Relaxed structures from a DFT study of these cases:
- a C dangling bond (backed by three Si) with added OH near the interface of SiO2 on the polar faces of 4H-SiC
- a C dangling bond (backed by three Si) near the interface of SiO2 on the polar faces of 4H-SiC

They can include metastable forms and reference structures, such as a clean host or a free molecule. Learned potentials proposed many of the starting structures, and made any amorphous part.

A periodic cell (C91H8O64Si120), relaxed in r2SCAN:
283
Lattice="11.0972 0 0 -0.4268 11.089 0 -0.8096 0.6209 25.9901" pbc="T T T"
C 4.058 4.635 0.503
C 4.933 1.632 0.644
C 3.164 7.615 0.624
C 10.846 0.108 0.74
C 7.956 1.044 0.737
C 1.884 2.396 0.743
C 0.962 5.31 0.734
C 6.155 6.857 0.696
C 8.268 9.021 0.696
C 2.313 10.55 0.749
C 10.019 3.043 0.772
C 7.029 3.886 0.78
C 9.173 6.061 0.81
C 0.177 8.283 0.798
C 5.299 9.812 0.774
Si 3.634 2.907 1.242
Si 2.746 5.847 1.174
Si 5.734 5.127 1.293
Si 4.873 8.08 1.325
Si 1.889 8.808 1.338
Si 7.029 10.32 1.262
Si 1.449 0.652 1.368
Si 6.596 2.174 1.354
Si 0.595 3.589 1.4
Si 8.737 4.31 1.386
Si -0.234 6.584 1.441
Si 7.848 7.317 1.353
Si 9.977 9.496 1.365
Si 4.03 11.038 1.356
Si 9.633 1.363 1.484
C 2.745 5.841 3.128
C 6.588 2.151 3.239
C 3.614 2.896 3.166
C 5.722 5.11 3.195
C 7.868 7.319 3.235
C 4.872 8.071 3.212
C 1.899 8.803 3.227
C 7.028 10.311 3.186
C 4.029 11.034 3.235
C 1.465 0.67 3.252
C 9.599 1.387 3.323
C 0.612 3.614 3.271
C 8.731 4.353 3.261
C -0.234 6.574 3.293
C 9.994 9.522 3.251
Si 5.306 3.387 3.846
Si 2.336 4.127 3.825
Si 4.443 6.34 3.823
Si 6.585 8.571 3.834
Si 6.166 0.427 3.858
Si 3.18 1.176 3.854
Si 0.205 1.895 3.917
Si 8.295 2.631 3.889
Si 10.436 4.847 3.897
Si 7.433 5.593 3.853
Si 1.489 7.071 3.85
Si 9.573 7.808 3.889
Si 3.601 9.305 3.861
Si 0.613 10.026 3.874
Si 8.721 10.751 3.893
C 5.308 3.382 5.746
C 2.339 4.126 5.736
C 7.437 5.596 5.746
C 4.449 6.345 5.729
C 1.487 7.074 5.747
C 6.584 8.567 5.735
C 6.164 0.417 5.752
C 3.179 1.173 5.757
C 0.196 1.898 5.793
C 8.293 2.632 5.77
C 10.437 4.851 5.774
C 9.578 7.811 5.771
C 3.602 9.304 5.757
C 0.616 10.031 5.771
C 8.719 10.756 5.776
Si 1.477 0.67 6.404
Si 9.574 1.396 6.387
Si 6.581 2.139 6.379
Si 3.608 2.893 6.388
Si 0.635 3.63 6.384
Si 8.722 4.362 6.376
Si 5.725 5.113 6.363
Si 2.758 5.846 6.384
Si -0.222 6.581 6.375
Si 7.859 7.329 6.365
Si 4.879 8.068 6.372
Si 1.902 8.8 6.389
Si 10.005 9.534 6.4
Si 7.01 10.279 6.395
Si 4.032 11.027 6.39
C 5.722 5.116 8.247
C 7.857 7.336 8.241
C 1.475 0.674 8.294
C 9.573 1.395 8.261
C 6.577 2.131 8.263
C 3.609 2.889 8.288
C 0.64 3.632 8.262
C 8.726 4.362 8.253
C 2.755 5.846 8.283
C -0.217 6.587 8.251
C 4.882 8.068 8.268
C 1.902 8.801 8.281
C 10.007 9.54 8.285
C 7.01 10.284 8.288
C 4.03 11.025 8.288
Si 6.988 3.862 8.844
Si 9.157 6.119 8.834
Si 7.87 0.922 8.92
Si 4.879 1.656 8.943
Si 1.905 2.405 8.929
Si 10.035 3.111 8.857
Si 4.029 4.613 8.922
Si 1.048 5.351 8.916
Si 6.16 6.836 8.894
Si 3.184 7.571 8.921
Si 0.193 8.306 8.907
Si 8.292 9.051 8.908
Si 5.305 9.789 8.925
Si 2.327 10.527 8.92
Si -0.668 11.271 8.913
C 10.047 3.101 10.718
C 6.98 3.854 10.695
C 9.157 6.125 10.683
C 7.874 0.928 10.832
C 1.903 2.415 10.836
C 4.034 4.615 10.83
C 1.047 5.349 10.827
C 6.162 6.836 10.792
C 3.188 7.574 10.828
C 0.189 8.302 10.798
C 8.292 9.051 10.804
C 5.305 9.79 10.831
C 2.323 10.53 10.809
C -0.672 11.28 10.806
C 4.876 1.656 10.873
Si 8.728 4.36 11.114
Si 1.468 0.681 11.419
Si 5.767 5.099 11.4
Si -0.262 6.568 11.408
Si 7.877 7.306 11.4
Si 1.892 8.806 11.429
Si 10.01 9.549 11.407
Si 7.016 10.285 11.449
Si 9.583 1.432 11.462
Si 6.602 2.17 11.46
Si 3.597 2.907 11.508
Si 0.6 3.628 11.466
Si 2.76 5.85 11.464
Si 4.897 8.066 11.472
Si 4.018 11.004 11.486
C 8.735 4.346 12.838
C 1.473 0.684 13.277
C 5.811 5.087 13.281
C -0.29 6.541 13.311
C 7.896 7.278 13.298
C 1.874 8.804 13.305
C 10.012 9.566 13.278
C 7.016 10.287 13.339
C 9.581 1.46 13.442
C 6.615 2.183 13.394
C 0.561 3.633 13.421
C 2.779 5.866 13.37
C 4.915 8.062 13.416
C 4.016 10.987 13.408
C 3.579 2.927 13.471
Si 7.632 5.445 13.813
Si 8.351 2.886 13.897
Si 10.191 4.8 13.867
Si 4.55 6.306 13.935
Si 1.416 7.08 13.91
Si 9.591 7.823 13.864
Si 0.614 10.053 13.9
Si 8.725 10.786 13.942
Si 6.164 0.434 13.975
Si 3.16 1.154 13.973
Si 0.223 1.881 14.005
Si 5.344 3.419 13.975
Si 6.657 8.534 13.977
Si 3.552 9.224 14.043
Si 2.244 4.202 14.053
C 8.714 4.415 15.164
H 1.256 7.154 15.357
O 9.533 7.958 15.495
O 0.668 10.222 15.548
O 6.048 0.44 15.591
O 2.957 1.034 15.606
O 5.507 3.632 15.608
O 4.789 6.173 15.566
O 6.983 8.576 15.611
O 8.729 10.533 15.575
O 0.43 1.67 15.667
O 1.993 4.489 15.671
O 3.325 8.953 15.662
Si 8.482 9.022 16.145
Si 1.531 0.555 16.236
H 8.692 4.457 16.249
Si 5.184 4.923 16.534
H 10.401 1.764 17.1
Si 2.398 5.143 17.107
O 2.442 6.76 17.104
Si 3.079 8.256 17.122
Si 6.219 0.757 17.152
O 7.444 1.798 17.309
O 3.878 4.579 17.423
O 6.276 5.292 17.662
O 8.751 8.979 17.713
O 1.653 0.428 17.837
O 4.883 1.461 17.758
O 4.542 8.189 17.794
O 6.082 10.416 17.873
O 10.01 1.535 17.955
O 2.092 9.117 18.076
O 1.496 4.592 18.331
Si 8.6 2.163 18.381
O 8.722 3.785 18.516
Si 5.577 9.078 18.643
O 8.948 6.497 18.692
Si 8.388 8.001 18.944
Si 1.479 10.337 18.95
O 6.776 8.075 19.052
Si 4.558 2.226 19.156
O 2.997 2.617 19.287
Si 5.888 5.049 19.26
O 5.497 3.492 19.418
Si 8.707 5.092 19.478
Si 1.884 3.718 19.655
H 4.836 5.942 19.735
O 0.063 10.026 19.652
O 8.146 1.455 19.766
O 4.851 9.566 19.988
O 7.235 5.244 20.138
O 0.531 3.006 20.191
O 2.504 10.68 20.18
O 4.966 1.176 20.307
O 9.043 8.602 20.28
O 9.815 4.894 20.629
Si 4.058 10.775 20.682
Si 10.087 9.708 20.819
O 2.433 4.676 20.874
Si 8.666 1.184 21.268
Si -0.515 3.622 21.281
O 9.256 11.008 21.307
O 9.512 2.503 21.698
O 1.028 6.713 21.748
O -0.241 9.043 22.08
O 7.351 0.94 22.199
Si 1.645 5.27 22.17
O 4.523 10.675 22.234
O 0.414 4.228 22.485
Si 0.169 7.646 22.756
Si 5.636 11.529 23.066
O 9.932 6.813 23.195
O 2.534 5.547 23.495
O 5.242 1.587 23.828
O 1.124 7.922 24.04
O 8.86 4.454 24.093
O 9.643 1.953 24.243
O 4.043 3.687 24.209
O 5.08 5.962 24.319
O 3.924 8.146 24.265
O 6.653 8.247 24.263
O 2.395 10.089 24.328
O 8.731 10.312 24.332
O 6.184 10.668 24.306
O 0.003 11.251 24.316
O 2.653 1.533 24.352
Si 9.563 5.898 24.473
Si 3.658 5.175 24.605
Si 4.097 2.199 24.753
H 1.431 2.691 24.773
Si 5.316 7.492 24.818
Si 2.433 8.532 24.762
Si 7.315 9.653 24.831
Si 1.499 11.277 24.9
Si 9.618 11.602 24.862
Si 8.803 3.108 25.027
O 7.413 2.174 25.339
O 0.831 3.229 25.315
O -0.129 5.812 25.298
O 8.468 6.736 25.345
H 6.251 4.492 25.676
H -0.654 8.847 25.693
H 4.458 10.441 25.671

A periodic cell (C91H8O64Si120, charge +1, net moment 1 μB), relaxed in r2SCAN:
283
Lattice="11.0972 0 0 -0.4268 11.089 0 -0.8096 0.6209 25.9901" pbc="T T T"
C 4.059 4.637 0.492
C 4.935 1.631 0.639
C 3.167 7.621 0.617
C 10.848 0.105 0.735
C 7.952 1.04 0.732
C 1.879 2.404 0.725
C 0.965 5.291 0.708
C 6.156 6.856 0.69
C 8.271 9.019 0.692
C 2.312 10.562 0.741
C 10.011 3.033 0.765
C 7.024 3.883 0.774
C 9.181 6.051 0.794
C 0.183 8.277 0.792
C 5.298 9.811 0.767
Si 3.639 2.908 1.23
Si 2.753 5.854 1.17
Si 5.734 5.128 1.289
Si 7.846 7.321 1.348
Si 4.874 8.082 1.323
Si 1.892 8.814 1.336
Si 7.026 10.318 1.259
Si 1.439 0.642 1.38
Si 6.592 2.171 1.355
Si 0.569 3.581 1.411
Si 8.729 4.303 1.38
Si -0.241 6.59 1.444
Si 9.974 9.494 1.365
Si 4.03 11.04 1.354
Si 9.626 1.355 1.485
C 2.744 5.84 3.12
C 6.587 2.148 3.236
C 3.609 2.893 3.155
C 5.721 5.107 3.189
C 7.872 7.313 3.227
C 4.873 8.068 3.207
C 1.9 8.804 3.222
C 9.996 9.518 3.247
C 7.029 10.307 3.181
C 4.029 11.032 3.231
C 1.463 0.669 3.253
C 9.597 1.382 3.32
C 0.609 3.609 3.269
C 8.731 4.35 3.253
C -0.23 6.567 3.286
Si 5.303 3.384 3.842
Si 2.336 4.125 3.822
Si 4.444 6.339 3.821
Si 6.585 8.569 3.832
Si 6.165 0.424 3.859
Si 3.181 1.174 3.853
Si 0.199 1.89 3.923
Si 8.292 2.627 3.889
Si 10.431 4.843 3.899
Si 7.431 5.589 3.852
Si 1.493 7.071 3.85
Si 9.572 7.806 3.889
Si 3.602 9.304 3.861
Si 0.612 10.021 3.878
Si 8.718 10.747 3.894
C 6.165 0.413 5.75
C 5.307 3.378 5.74
C 2.338 4.123 5.73
C 7.438 5.592 5.742
C 4.449 6.341 5.723
C 1.489 7.071 5.743
C 6.586 8.562 5.73
C 3.18 1.17 5.754
C 0.196 1.894 5.793
C 8.293 2.628 5.767
C 10.437 4.848 5.771
C 9.58 7.806 5.767
C 3.603 9.301 5.754
C 0.617 10.028 5.769
C 8.72 10.752 5.774
Si 1.479 0.666 6.406
Si 9.574 1.392 6.39
Si 6.581 2.134 6.379
Si 3.608 2.89 6.388
Si 0.635 3.627 6.385
Si 8.722 4.358 6.377
Si 5.725 5.108 6.362
Si 2.759 5.842 6.384
Si -0.22 6.577 6.376
Si 7.86 7.324 6.365
Si 4.881 8.064 6.372
Si 1.905 8.796 6.391
Si 10.007 9.53 6.402
Si 7.011 10.275 6.397
Si 4.033 11.023 6.391
C 5.723 5.112 8.244
C -0.216 6.583 8.249
C 7.859 7.332 8.238
C 1.476 0.671 8.292
C 9.573 1.391 8.26
C 6.578 2.127 8.26
C 3.61 2.886 8.285
C 0.641 3.629 8.261
C 8.727 4.357 8.251
C 2.756 5.842 8.279
C 4.883 8.064 8.265
C 1.904 8.798 8.278
C 10.008 9.536 8.283
C 7.011 10.279 8.286
C 4.031 11.021 8.286
Si 6.989 3.857 8.844
Si 9.159 6.115 8.834
Si 7.871 0.917 8.923
Si 4.88 1.651 8.945
Si 1.907 2.401 8.932
Si 10.036 3.107 8.859
Si 4.031 4.608 8.924
Si 1.05 5.347 8.919
Si 6.161 6.831 8.895
Si 3.186 7.566 8.922
Si 0.196 8.301 8.909
Si 8.294 9.046 8.91
Si 5.306 9.784 8.927
Si 2.329 10.523 8.922
Si -0.666 11.266 8.916
C 10.049 3.096 10.719
C 6.981 3.849 10.693
C 9.159 6.121 10.681
C 7.876 0.924 10.831
C 1.905 2.411 10.835
C 4.035 4.611 10.828
C 1.049 5.345 10.826
C 6.163 6.831 10.79
C 3.19 7.57 10.826
C 0.191 8.297 10.797
C 8.293 9.046 10.803
C 5.307 9.785 10.829
C 2.324 10.525 10.807
C -0.671 11.276 10.805
C 4.877 1.652 10.871
Si 8.727 4.358 11.116
Si 1.469 0.678 11.422
Si 5.767 5.095 11.402
Si -0.261 6.564 11.412
Si 7.878 7.302 11.402
Si 1.893 8.802 11.432
Si 10.01 9.545 11.41
Si 9.583 1.428 11.467
Si 6.602 2.166 11.463
Si 3.598 2.904 11.511
Si 0.601 3.625 11.47
Si 2.761 5.847 11.467
Si 4.898 8.063 11.476
Si 7.017 10.281 11.453
Si 4.018 11 11.489
C 8.739 4.338 12.839
C 1.476 0.679 13.276
C 5.814 5.081 13.28
C -0.287 6.536 13.312
C 7.899 7.272 13.297
C 1.876 8.798 13.304
C 10.015 9.56 13.278
C 7.019 10.281 13.338
C 9.583 1.454 13.442
C 6.618 2.177 13.394
C 0.564 3.628 13.42
C 2.782 5.861 13.37
C 4.918 8.056 13.415
C 4.018 10.981 13.407
C 3.582 2.922 13.47
Si 7.634 5.44 13.816
Si 8.353 2.881 13.9
Si 10.193 4.795 13.87
Si 4.553 6.301 13.939
Si 1.419 7.075 13.913
Si 9.594 7.818 13.867
Si 0.616 10.048 13.903
Si 8.727 10.78 13.946
Si 6.166 0.429 13.978
Si 3.163 1.149 13.976
Si 0.225 1.876 14.009
Si 5.346 3.414 13.978
Si 6.66 8.53 13.981
Si 3.554 9.219 14.046
Si 2.246 4.198 14.057
C 8.715 4.411 15.164
H 1.257 7.149 15.36
O 9.535 7.954 15.496
O 0.671 10.218 15.548
O 6.049 0.432 15.591
O 2.961 1.03 15.606
O 5.51 3.626 15.608
O 4.796 6.166 15.566
O 6.987 8.57 15.612
O 8.732 10.528 15.576
O 0.434 1.666 15.667
O 1.995 4.483 15.671
O 3.326 8.946 15.661
Si 1.535 0.55 16.239
H 8.695 4.453 16.25
Si 8.485 9.018 16.15
Si 5.189 4.917 16.537
H 10.41 1.762 17.107
Si 2.401 5.137 17.109
O 2.444 6.753 17.101
Si 3.083 8.248 17.124
Si 6.226 0.747 17.153
O 7.45 1.79 17.303
O 3.882 4.572 17.422
O 6.282 5.284 17.662
O 8.756 8.975 17.716
O 4.891 1.448 17.763
O 4.548 8.18 17.79
O 1.231 11.512 17.839
O 6.093 10.405 17.869
O 10.015 1.525 17.957
O 2.097 9.111 18.075
O 1.5 4.583 18.332
Si 8.605 2.157 18.376
O 8.732 3.778 18.509
Si 5.585 9.068 18.639
O 8.956 6.491 18.688
Si 8.393 7.993 18.944
Si 1.483 10.33 18.949
O 6.782 8.064 19.052
Si 4.568 2.216 19.157
O 3.005 2.606 19.284
Si 5.897 5.041 19.261
O 5.505 3.483 19.418
Si 8.715 5.085 19.471
O 0.066 10.018 19.65
Si 1.892 3.704 19.651
H 4.846 5.934 19.739
O 8.147 1.452 19.763
O 4.856 9.559 19.982
O 7.246 5.234 20.138
O 0.541 2.992 20.194
O 2.506 10.671 20.182
O 4.97 1.168 20.314
O 9.047 8.592 20.283
O 9.826 4.888 20.622
Si 4.061 10.765 20.676
Si 10.089 9.703 20.812
O 2.441 4.662 20.873
Si 8.67 1.179 21.26
Si -0.51 3.613 21.273
O 9.259 11.002 21.307
O 9.515 2.498 21.698
O 1.048 6.713 21.743
O -0.237 9.042 22.08
O 7.357 0.934 22.198
Si 1.65 5.262 22.158
O 4.526 10.658 22.231
O 0.414 4.227 22.484
Si 0.185 7.647 22.742
Si 5.64 11.515 23.052
O 9.957 6.797 23.189
O 2.529 5.527 23.499
O 5.243 1.568 23.824
O 1.13 7.92 24.041
O 8.85 4.448 24.093
O 9.616 1.94 24.234
O 4.074 3.69 24.215
O 5.086 5.971 24.308
O 3.93 8.159 24.262
O 6.672 8.232 24.268
O 2.395 10.103 24.326
O 8.742 10.298 24.333
O 6.189 10.657 24.299
O 0.003 11.259 24.305
O 2.65 1.56 24.352
Si 9.574 5.879 24.45
Si 3.672 5.177 24.59
Si 4.11 2.196 24.744
H 1.474 2.783 24.76
Si 5.319 7.498 24.808
Si 2.437 8.544 24.751
Si 7.322 9.648 24.822
Si 9.618 11.597 24.849
Si 1.498 11.296 24.887
Si 8.786 3.096 25.018
O 7.395 2.173 25.339
O 0.763 3.143 25.322
O -0.111 5.77 25.297
O 8.524 6.752 25.346
H 6.246 4.484 25.67
H -0.649 8.842 25.688
H 4.459 10.441 25.664

A periodic cell (C91H8O64Si120, charge +1, net moment 1 μB), relaxed in r2SCAN:
283
Lattice="11.0972 0 0 -0.4268 11.089 0 -0.8096 0.6209 25.9901" pbc="T T T"
C 4.051 4.633 0.495
C 4.925 1.632 0.624
C 3.156 7.615 0.626
C 10.842 0.114 0.733
C 7.945 1.039 0.738
C 1.87 2.409 0.744
C 0.953 5.29 0.717
C 6.148 6.858 0.692
C 8.265 9.025 0.692
C 2.307 10.569 0.722
C 10.002 3.039 0.769
C 7.019 3.885 0.773
C 9.175 6.06 0.797
C 0.175 8.289 0.787
C 5.289 9.81 0.764
Si 3.636 2.907 1.236
Si 2.744 5.852 1.169
Si 6.577 2.174 1.35
Si 5.727 5.13 1.289
Si 7.839 7.324 1.343
Si 4.864 8.082 1.321
Si 1.886 8.825 1.324
Si 7.017 10.318 1.258
Si 4.02 11.044 1.339
Si 1.443 0.657 1.367
Si 0.564 3.587 1.418
Si 8.724 4.312 1.379
Si -0.24 6.594 1.427
Si 9.971 9.504 1.359
Si 9.623 1.359 1.487
C 2.74 5.839 3.121
C 1.462 0.672 3.248
C 6.583 2.15 3.234
C 3.611 2.896 3.161
C 5.719 5.11 3.19
C 7.869 7.316 3.225
C 4.869 8.07 3.207
C 1.897 8.808 3.217
C 9.993 9.523 3.245
C 7.024 10.309 3.182
C 4.025 11.035 3.225
C 9.595 1.385 3.323
C 0.608 3.61 3.276
C 8.728 4.354 3.253
C -0.229 6.571 3.278
Si 5.302 3.388 3.845
Si 2.335 4.127 3.825
Si 4.44 6.342 3.82
Si 1.49 7.076 3.845
Si 6.581 8.571 3.83
Si 6.159 0.426 3.855
Si 3.178 1.176 3.85
Si 0.2 1.891 3.922
Si 8.289 2.631 3.886
Si 10.43 4.849 3.895
Si 7.428 5.594 3.85
Si 9.572 7.809 3.881
Si 3.598 9.308 3.856
Si 0.611 10.028 3.872
Si 8.715 10.749 3.891
C 6.163 0.416 5.749
C 5.307 3.381 5.742
C 2.337 4.125 5.734
C 7.436 5.595 5.742
C 4.447 6.343 5.724
C 1.487 7.074 5.741
C 6.584 8.564 5.73
C 3.178 1.172 5.754
C 0.195 1.896 5.793
C 8.291 2.631 5.766
C 10.435 4.851 5.77
C 9.579 7.808 5.764
C 3.601 9.304 5.752
C 0.616 10.03 5.767
C 8.718 10.754 5.773
Si 1.477 0.668 6.404
Si 9.573 1.394 6.388
Si 6.58 2.135 6.378
Si 3.607 2.891 6.388
Si 0.634 3.628 6.384
Si 8.721 4.36 6.375
Si 5.724 5.111 6.363
Si 2.757 5.845 6.383
Si -0.221 6.58 6.373
Si 7.86 7.327 6.363
Si 4.879 8.067 6.37
Si 1.903 8.799 6.388
Si 10.006 9.533 6.398
Si 7.009 10.277 6.395
Si 4.031 11.025 6.39
C 5.722 5.115 8.245
C -0.216 6.585 8.248
C 7.858 7.335 8.238
C 1.475 0.673 8.293
C 9.572 1.394 8.26
C 6.577 2.129 8.261
C 3.609 2.888 8.287
C 0.639 3.631 8.262
C 8.726 4.36 8.251
C 2.755 5.845 8.28
C 4.882 8.067 8.265
C 1.903 8.8 8.278
C 10.007 9.538 8.282
C 7.01 10.282 8.286
C 4.03 11.023 8.286
Si 6.989 3.859 8.845
Si 9.159 6.117 8.834
Si 7.871 0.919 8.923
Si 4.879 1.653 8.946
Si 1.907 2.403 8.932
Si 10.036 3.108 8.86
Si 4.03 4.61 8.924
Si 1.05 5.349 8.919
Si 6.161 6.834 8.895
Si 3.186 7.569 8.923
Si 0.196 8.304 8.908
Si 8.294 9.048 8.909
Si 5.306 9.786 8.927
Si 2.329 10.524 8.922
Si -0.666 11.268 8.915
C 10.049 3.098 10.72
C 6.981 3.852 10.694
C 9.159 6.124 10.682
C 7.876 0.926 10.832
C 1.905 2.414 10.836
C 4.035 4.613 10.83
C 1.049 5.347 10.827
C 6.163 6.834 10.79
C 3.19 7.572 10.827
C 0.191 8.3 10.797
C 8.293 9.049 10.803
C 5.307 9.788 10.83
C 2.325 10.528 10.809
C -0.671 11.278 10.806
C 4.877 1.654 10.873
Si 8.726 4.362 11.117
Si 1.469 0.68 11.423
Si 5.767 5.098 11.403
Si -0.262 6.567 11.413
Si 7.877 7.305 11.404
Si 1.893 8.805 11.434
Si 10.01 9.548 11.412
Si 9.583 1.43 11.469
Si 6.602 2.168 11.465
Si 3.598 2.906 11.514
Si 0.601 3.628 11.473
Si 2.761 5.85 11.47
Si 4.898 8.066 11.477
Si 7.016 10.284 11.454
Si 4.018 11.003 11.492
C 8.74 4.339 12.84
C 1.477 0.681 13.277
C 5.816 5.083 13.281
C -0.286 6.538 13.313
C 7.9 7.273 13.298
C 1.877 8.8 13.307
C 10.016 9.562 13.279
C 7.02 10.282 13.339
C 9.585 1.456 13.443
C 6.619 2.179 13.396
C 0.565 3.63 13.422
C 2.783 5.863 13.373
C 4.919 8.058 13.416
C 4.019 10.983 13.41
C 3.583 2.924 13.473
Si 7.635 5.442 13.818
Si 8.353 2.883 13.903
Si 10.194 4.798 13.872
Si 4.554 6.303 13.942
Si 1.419 7.078 13.917
Si 9.594 7.82 13.869
Si 0.617 10.05 13.906
Si 8.728 10.782 13.949
Si 6.167 0.43 13.982
Si 3.163 1.151 13.979
Si 0.227 1.878 14.011
Si 5.347 3.417 13.981
Si 6.661 8.532 13.983
Si 2.247 4.2 14.062
Si 3.556 9.22 14.051
C 8.716 4.413 15.166
H 1.258 7.151 15.363
O 9.536 7.955 15.498
O 6.055 0.431 15.595
O 2.962 1.029 15.609
O 5.515 3.631 15.61
O 4.799 6.169 15.568
O 6.989 8.571 15.614
O 0.671 10.22 15.55
O 8.733 10.528 15.579
O 0.438 1.668 15.668
O 1.995 4.487 15.675
O 3.332 8.945 15.665
Si 1.536 0.551 16.244
Si 8.486 9.018 16.155
H 8.694 4.455 16.252
Si 5.192 4.92 16.541
H 10.419 1.78 17.1
Si 2.404 5.139 17.114
O 2.45 6.755 17.106
Si 3.09 8.25 17.131
Si 6.231 0.75 17.158
O 7.459 1.788 17.305
O 3.884 4.573 17.423
O 6.284 5.291 17.666
O 8.758 8.975 17.72
O 4.896 1.46 17.756
O 4.552 8.185 17.801
O 1.23 11.512 17.843
O 6.09 10.409 17.878
O 10.027 1.54 17.951
O 2.102 9.114 18.077
O 1.504 4.584 18.338
Si 8.614 2.158 18.378
O 8.73 3.781 18.514
O 8.959 6.492 18.694
Si 5.587 9.073 18.656
Si 8.398 7.995 18.952
Si 1.49 10.332 18.955
O 6.786 8.07 19.063
Si 4.573 2.221 19.156
O 3.009 2.605 19.285
Si 5.899 5.046 19.266
O 5.507 3.49 19.419
Si 8.718 5.086 19.478
Si 1.897 3.703 19.657
H 4.848 5.939 19.741
O 0.078 10.01 19.659
O 8.167 1.444 19.762
O 4.862 9.562 20.001
O 7.248 5.239 20.143
O 0.547 2.994 20.203
O 2.514 10.68 20.182
O 4.985 1.171 20.305
O 9.057 8.591 20.289
O 9.829 4.885 20.628
Si 4.066 10.776 20.687
Si -0.994 9.696 20.824
O 2.447 4.657 20.88
Si 8.686 1.17 21.261
Si -0.507 3.611 21.282
O 9.281 11 21.312
O 9.521 2.494 21.703
O 1.051 6.706 21.742
O -0.229 9.029 22.093
O 7.375 0.915 22.193
Si 1.655 5.258 22.162
O 4.518 10.688 22.245
O 0.411 4.231 22.498
Si 0.181 7.627 22.75
Si 5.649 11.537 23.056
O 9.948 6.778 23.182
O 2.517 5.52 23.513
O 5.316 1.633 23.817
O 8.813 4.449 24.095
O 1.105 7.851 24.07
O 9.625 1.966 24.244
O 4.077 3.691 24.206
O 2.752 1.456 24.261
O 5.086 5.969 24.312
O 3.911 8.143 24.268
O 6.664 8.235 24.275
O 2.33 10.048 24.314
O 8.729 10.319 24.332
O 6.175 10.659 24.302
O -0.004 11.269 24.292
Si 9.563 5.868 24.447
Si 3.674 5.168 24.593
Si 4.111 2.189 24.711
Si 5.309 7.499 24.81
Si 2.411 8.512 24.759
Si 7.314 9.658 24.822
Si 9.622 11.613 24.845
Si 1.501 11.304 24.852
Si 8.768 3.099 25.026
H 0.779 3.932 24.967
O 0.925 3.03 25.299
O -0.117 5.643 25.282
O 8.55 6.768 25.348
O 7.4 2.155 25.35
H 6.238 4.488 25.669
H -0.657 8.861 25.682
H 4.449 10.436 25.66
